Relaxed crystal structures

Ti2VH6 (P-3m1), relaxed in PBE:
{"group": "P-3m1", "cell": {"a": 3.086, "c": 7.491}, "sites": [["V", "1a", 0, 0, 0], ["Ti", "2d", "1/3", "2/3", 0.3263], ["H", "2c", 0, 0, 0.2404], ["H", "2d", "1/3", "2/3", 0.0726], ["H", "2d", "1/3", "2/3", 0.584]]}

Ti2H3 (Pn-3m), relaxed in PBE:
{"group": "Pn-3m", "origin": 1, "cell": {"a": 4.378}, "sites": [["Ti", "4b", 0.25, 0.25, 0.25], ["H", "6d", 0, 0.5, 0.5]]}

Ti2H3 (P42/nnm), relaxed in PBE:
{"group": "P4_2/nnm", "origin": 2, "cell": {"a": 4.522, "c": 4.083}, "sites": [["Ti", "4e", 0, 0, 0.5], ["H", "2a", 0.25, 0.75, 0.25], ["H", "4c", 0.25, 0.25, 0.25]]}

MgTi2H6 (P-3m1), relaxed in PBE:
{"group": "P-3m1", "cell": {"a": 3.139, "c": 7.957}, "sites": [["Mg", "1a", 0, 0, 0], ["Ti", "2d", "1/3", "2/3", 0.3342], ["H", "2c", 0, 0, 0.2626], ["H", "2d", "1/3", "2/3", 0.0995], ["H", "2d", "1/3", "2/3", 0.5825]]}

Ti4H7 (P-43m), relaxed in PBE:
{"group": "P-43m", "cell": {"a": 4.399}, "sites": [["Ti", "4e", 0.246, 0.246, 0.246], ["H", "1b", 0.5, 0.5, 0.5], ["H", "3c", 0, 0.5, 0.5], ["H", "3d", 0.5, 0, 0]]}

Ti2H3 (P-4m2), relaxed in PBE:
{"group": "P-4m2", "cell": {"a": 3.073, "c": 4.439}, "sites": [["Ti", "2g", 0, 0.5, 0.2412], ["H", "1b", 0.5, 0.5, 0], ["H", "1c", 0.5, 0.5, 0.5], ["H", "1d", 0, 0, 0.5]]}

ScTi3H6 (R-3m), relaxed in PBE:
{"group": "R-3m", "cell": {"a": 6.355, "c": 7.641}, "sites": [["Sc", "3a", 0, 0, 0], ["Ti", "9e", 0.5, 0, 0], ["H", "18h", 0.174, 0.826, 0.0836]]}

CaTiH3 (Pm-3m), relaxed in PBE:
{"group": "Pm-3m", "cell": {"a": 3.805}, "sites": [["Ca", "1a", 0, 0, 0], ["Ti", "1b", 0.5, 0.5, 0.5], ["H", "3c", 0, 0.5, 0.5]]}

Ti2CrH6 (P-3m1), relaxed in PBE:
{"group": "P-3m1", "cell": {"a": 3.047, "c": 7.574}, "sites": [["Cr", "1a", 0, 0, 0], ["Ti", "2d", "1/3", "2/3", 0.3241], ["H", "2c", 0, 0, 0.2349], ["H", "2d", "1/3", "2/3", 0.0713], ["H", "2d", "1/3", "2/3", 0.5823]]}
